Relaxed crystal structures

KAgPS3 (C2/m), relaxed in r2SCAN+rVV10:
{"group": "C2/m", "cell": {"a": 11.655, "b": 6.833, "c": 7.952, "beta": 116.8}, "sites": [["K", "4i", 0.1961, 0, 0.7233], ["Ag", "4g", 0, 0.2292, 0], ["P", "4i", 0.4772, 0, 0.3456], ["S", "4i", 0.2878, 0, 0.1826], ["S", "8j", 0.07, 0.2514, 0.3288]]}

K2Ag4S3 (C2/m), relaxed in r2SCAN+rVV10:
{"group": "C2/m", "cell": {"a": 17.394, "b": 4.237, "c": 11.482, "beta": 108.26}, "sites": [["K", "4i", 0.1675, 0, 0.3394], ["K", "4i", 0.3134, 0, 0.1586], ["Ag", "4i", 0.0921, 0, 0.012], ["Ag", "4i", 0.0892, 0, 0.5841], ["Ag", "4i", 0.4778, 0, 0.868], ["Ag", "4i", 0.487, 0, 0.6217], ["S", "4i", 0.0335, 0, 0.7754], ["S", "4i", 0.3359, 0, 0.8843], ["S", "4i", 0.3524, 0, 0.4599]]}

Ag4P2S7 (C2/c), relaxed in r2SCAN+rVV10:
{"group": "C2/c", "cell": {"a": 10.803, "b": 6.467, "c": 16.178, "beta": 107.64}, "sites": [["Ag", "8f", 0.0337, 0.21, 0.0503], ["Ag", "8f", 0.2416, 0.2127, 0.6599], ["P", "8f", 0.1112, 0.1827, 0.8569], ["S", "4e", 0, -0.0002, 0.25], ["S", "8f", 0.0035, 0.3766, 0.6018], ["S", "8f", 0.1785, 0.0569, 0.4401], ["S", "8f", 0.2406, 0.1755, 0.1769]]}

K2S (P63/mmc), relaxed in r2SCAN+rVV10:
{"group": "P6_3/mmc", "cell": {"a": 5.24, "c": 6.962}, "sites": [["K", "2a", 0, 0, 0], ["K", "2c", "1/3", "2/3", 0.25], ["S", "2d", "1/3", "2/3", 0.75]]}

Ag2S (P21/c), relaxed in LDA:
{"group": "P2_1/c", "cell": {"a": 4.234, "b": 6.933, "c": 7.652, "beta": 109.05}, "sites": [["Ag", "4e", 0.0114, 0.001, 0.3145], ["Ag", "4e", 0.338, 0.6858, 0.556], ["S", "4e", 0.2654, 0.209, 0.1445]]}
